Relaxed crystal structures

YCuO2 (P63/mmc), relaxed in r2SCAN:
{"group": "P6_3/mmc", "cell": {"a": 3.533, "c": 11.33}, "sites": [["Y", "2a", 0, 0, 0], ["Cu", "2c", "1/3", "2/3", 0.25], ["O", "4f", "1/3", "2/3", 0.0904]]}

LaCuO2 (P63/mmc), relaxed in r2SCAN:
{"group": "P6_3/mmc", "cell": {"a": 3.851, "c": 11.267}, "sites": [["La", "2a", 0, 0, 0], ["Cu", "2c", "1/3", "2/3", 0.25], ["O", "4f", "1/3", "2/3", 0.0907]]}

Ba2YCu3O6 (P4/mmm), relaxed in r2SCAN:
{"group": "P4/mmm", "cell": {"a": 3.846, "c": 11.898}, "sites": [["Y", "1d", 0.5, 0.5, 0.5], ["Ba", "2h", 0.5, 0.5, 0.1939], ["Cu", "1a", 0, 0, 0], ["Cu", "2g", 0, 0, 0.3648], ["O", "2g", 0, 0, 0.1511], ["O", "4i", 0, 0.5, 0.3795]]}

Ba2YCu3O7 (Pmmm), relaxed in r2SCAN:
{"group": "Pmmm", "cell": {"a": 3.82, "b": 3.868, "c": 11.638}, "sites": [["Y", "1h", 0.5, 0.5, 0.5], ["Ba", "2t", 0.5, 0.5, 0.182], ["Cu", "1a", 0, 0, 0], ["Cu", "2q", 0, 0, 0.3545], ["O", "1e", 0, 0.5, 0], ["O", "2q", 0, 0, 0.1589], ["O", "2s", 0.5, 0, 0.3778], ["O", "2r", 0, 0.5, 0.3777]]}

Ba2YCu3O6 (P4/mmm), relaxed in r2SCAN+U:
{"group": "P4/mmm", "cell": {"a": 3.855, "c": 11.866}, "sites": [["Y", "1d", 0.5, 0.5, 0.5], ["Ba", "2h", 0.5, 0.5, 0.1947], ["Cu", "1a", 0, 0, 0], ["Cu", "2g", 0, 0, 0.3617], ["O", "2g", 0, 0, 0.1527], ["O", "4i", 0, 0.5, 0.3795]]}

Ba4Y2Cu6O13 (Pmmm), relaxed in r2SCAN:
{"group": "Pmmm", "cell": {"a": 7.66, "b": 3.867, "c": 11.747}, "sites": [["Y", "2l", 0.251, 0.5, 0.5], ["Ba", "4x", 0.2437, 0.5, 0.188], ["Cu", "1a", 0, 0, 0], ["Cu", "1b", 0.5, 0, 0], ["Cu", "2q", 0, 0, 0.36], ["Cu", "2s", 0.5, 0, 0.3595], ["O", "1e", 0, 0.5, 0], ["O", "2q", 0, 0, 0.1587], ["O", "2s", 0.5, 0, 0.1509], ["O", "4w", 0.2501, 0, 0.3785], ["O", "2r", 0, 0.5, 0.378], ["O", "2t", 0.5, 0.5, 0.3781]]}

Ba4Y2Cu7O14 (Cmmm), relaxed in r2SCAN:
{"group": "Cmmm", "cell": {"a": 3.857, "b": 50.889, "c": 3.852}, "sites": [["Cu", "2a", 0, 0, 0], ["O", "4i", 0, 0.0351, 0], ["Ba", "4j", 0, 0.546, 0.5], ["Cu", "4i", 0, 0.0858, 0], ["O", "4i", 0, 0.5885, 0], ["O", "4j", 0, 0.0888, 0.5], ["Y", "4j", 0, 0.6175, 0.5], ["O", "4i", 0, 0.6447, 0], ["O", "4j", 0, 0.1451, 0.5], ["Cu", "4i", 0, 0.1494, 0], ["Ba", "4j", 0, 0.6892, 0.5], ["O", "4i", 0, 0.1946, 0], ["Cu", "4i", 0, 0.2304, 0], ["O", "4i", 0, 0.7328, 0]]}

Sr2YCu3O6 (P4/mmm), relaxed in r2SCAN:
{"group": "P4/mmm", "cell": {"a": 3.785, "c": 11.497}, "sites": [["Y", "1d", 0.5, 0.5, 0.5], ["Sr", "2h", 0.5, 0.5, 0.1979], ["Cu", "1a", 0, 0, 0], ["Cu", "2g", 0, 0, 0.3569], ["O", "2g", 0, 0, 0.1562], ["O", "4i", 0, 0.5, 0.3734]]}

Ba3YCu4O8 (P4/mmm), relaxed in r2SCAN:
{"group": "P4/mmm", "cell": {"a": 7.742, "c": 12.026}, "sites": [["Ba", "1b", 0, 0, 0.5], ["Y", "2e", 0, 0.5, 0.5], ["Y", "1d", 0.5, 0.5, 0.5], ["Ba", "2g", 0, 0, 0.197], ["Ba", "4i", 0, 0.5, 0.1946], ["Ba", "2h", 0.5, 0.5, 0.1978], ["Cu", "4j", 0.2517, 0.2517, 0], ["Cu", "8r", 0.2515, 0.2515, 0.3628], ["O", "8r", 0.2514, 0.2514, 0.1479], ["O", "8s", 0.2704, 0, 0.3659], ["O", "8t", 0.2544, 0.5, 0.3808]]}

Ba8Y4Cu12O25 (Pmmm), relaxed in r2SCAN:
{"group": "Pmmm", "cell": {"a": 15.355, "b": 3.86, "c": 11.835}, "sites": [["Y", "2l", 0.1246, 0.5, 0.5], ["Y", "2l", 0.3741, 0.5, 0.5], ["Ba", "4x", 0.1212, 0.5, 0.1881], ["Ba", "4x", 0.3744, 0.5, 0.1952], ["Cu", "1a", 0, 0, 0], ["Cu", "2i", 0.2522, 0, 0], ["Cu", "1b", 0.5, 0, 0], ["Cu", "2q", 0, 0, 0.3615], ["Cu", "4w", 0.2493, 0, 0.3631], ["Cu", "2s", 0.5, 0, 0.3652], ["O", "1e", 0, 0.5, 0], ["O", "2q", 0, 0, 0.1582], ["O", "4w", 0.2516, 0, 0.1505], ["O", "2s", 0.5, 0, 0.1507], ["O", "4w", 0.1248, 0, 0.379], ["O", "4w", 0.3748, 0, 0.379], ["O", "2r", 0, 0.5, 0.3788], ["O", "4x", 0.2504, 0.5, 0.3788], ["O", "2t", 0.5, 0.5, 0.3787]]}

Ba8Y4Cu12O25 (Pmmm), relaxed in r2SCAN:
{"group": "Pmmm", "cell": {"a": 7.678, "b": 3.858, "c": 23.662}, "sites": [["Y", "4x", 0.2505, 0.5, 0.2474], ["Ba", "4x", 0.2442, 0.5, 0.093], ["Ba", "4x", 0.2499, 0.5, 0.4013], ["Cu", "1a", 0, 0, 0], ["Cu", "1b", 0.5, 0, 0], ["Cu", "1c", 0, 0, 0.5], ["Cu", "1d", 0.5, 0, 0.5], ["Cu", "2q", 0, 0, 0.1787], ["Cu", "2s", 0.5, 0, 0.1786], ["Cu", "2q", 0, 0, 0.3156], ["Cu", "2s", 0.5, 0, 0.3159], ["O", "1e", 0, 0.5, 0], ["O", "2q", 0, 0, 0.0788], ["O", "2s", 0.5, 0, 0.0752], ["O", "4w", 0.2499, 0, 0.1879], ["O", "2r", 0, 0.5, 0.188], ["O", "2t", 0.5, 0.5, 0.1884], ["O", "4w", 0.25, 0, 0.309], ["O", "2r", 0, 0.5, 0.3093], ["O", "2t", 0.5, 0.5, 0.3096], ["O", "2q", 0, 0, 0.4244], ["O", "2s", 0.5, 0, 0.4244]]}

Ba8Y4Cu12O25 (Cmmm), relaxed in r2SCAN:
{"group": "Cmmm", "cell": {"a": 15.355, "b": 23.668, "c": 3.858}, "sites": [["Y", "8q", 0.1252, 0.2485, 0.5], ["Ba", "8q", 0.1221, 0.0935, 0.5], ["Ba", "8q", 0.375, 0.0981, 0.5], ["Cu", "2a", 0, 0, 0], ["Cu", "4g", 0.253, 0, 0], ["Cu", "2b", 0.5, 0, 0], ["Cu", "4i", 0, 0.1796, 0], ["Cu", "8p", 0.25, 0.1815, 0], ["Cu", "4i", 0, 0.3164, 0], ["O", "2d", 0, 0, 0.5], ["O", "4i", 0, 0.0788, 0], ["O", "8p", 0.2521, 0.0754, 0], ["O", "4i", 0, 0.4246, 0], ["O", "8p", 0.125, 0.1884, 0], ["O", "8p", 0.3751, 0.1905, 0], ["O", "4j", 0, 0.1884, 0.5], ["O", "8q", 0.2507, 0.1894, 0.5], ["O", "4j", 0, 0.3097, 0.5]]}
